Relaxed structures from a DFT study of a free-standing (011) film of 8 cation layers cut from monoclinic (P21/c) ZrO2; at -1.5% biaxial strain, bare

They can include metastable forms, forms that only their symmetry keeps from distorting, and reference structures, such as a clean host or a free molecule. Many lattices were held, and may come from another functional. Learned potentials proposed many of the starting structures, and made any amorphous part.

A bulk crystal (ZrO2), relaxed in r2SCAN+rVV10 with the lattice of the film's plane held:
{"group": "P-1", "cell": {"a": 5.053, "b": 5.245, "c": 5.25, "alpha": 91.38, "beta": 90.32, "gamma": 98.75}, "sites": [["O", "2i", 0.0807, 0.3255, 0.6446], ["O", "2i", 0.081, 0.8254, 0.8549], ["O", "2i", 0.4448, 0.983, 0.2601], ["O", "2i", 0.4454, 0.4828, 0.24], ["Zr", "2i", 0.2755, 0.2105, 0.9573], ["Zr", "2i", 0.2793, 0.7109, 0.5391]]}

A film (32 O and 16 Zr atoms), relaxed in r2SCAN+rVV10:
48
Lattice="5.0528 0 0 0.8274 7.2839 0 0 0 28.3" pbc="T T F"
O 1.351 2.825 7.004
O 3.634 0.323 7.406
O 1.777 6.373 7.622
Zr 1.908 1.021 7.874
Zr 2.262 4.371 7.864
O 4.218 4.75 8.242
O 2.872 2.605 8.993
Zr 5.173 6.59 9.011
O 0.338 1.232 9.407
Zr 4.68 3.181 9.621
O 1.243 4.7 9.603
O 3.386 7.237 9.753
O 3.716 4.066 11.145
O 0.784 6.638 11.214
Zr 1.535 0.844 11.29
O 0.867 2.871 11.402
Zr 1.89 4.827 11.679
O 3.314 1.438 12.123
O 2.998 6.399 12.434
Zr 4.394 3.004 12.966
O 5.425 4.932 13.207
Zr 4.809 6.956 13.19
O 0.494 1.169 13.309
O 2.592 3.791 13.493
O 2.945 0.445 14.808
O 5.042 3.066 14.992
Zr 1.555 4.563 15.111
O 0.939 6.587 15.095
Zr 1.142 1.231 15.335
O 3.366 5.12 15.867
O 2.222 2.797 16.179
Zr 4.474 6.694 16.622
O 4.669 1.365 16.899
Zr 4.002 3.393 17.011
O 5.58 4.882 17.087
O 1.82 0.169 17.157
O 2.979 4.285 18.548
Zr 0.857 1.057 18.681
O 5.122 6.82 18.698
O 5.199 3.005 18.894
O 2.666 1.632 19.306
Zr 1.191 4.931 19.29
O 2.146 6.772 20.06
Zr 3.629 3.217 20.427
Zr 4.101 7.15 20.437
O 4.587 5.148 20.68
O 1.902 3.913 20.894
O 4.185 1.412 21.296
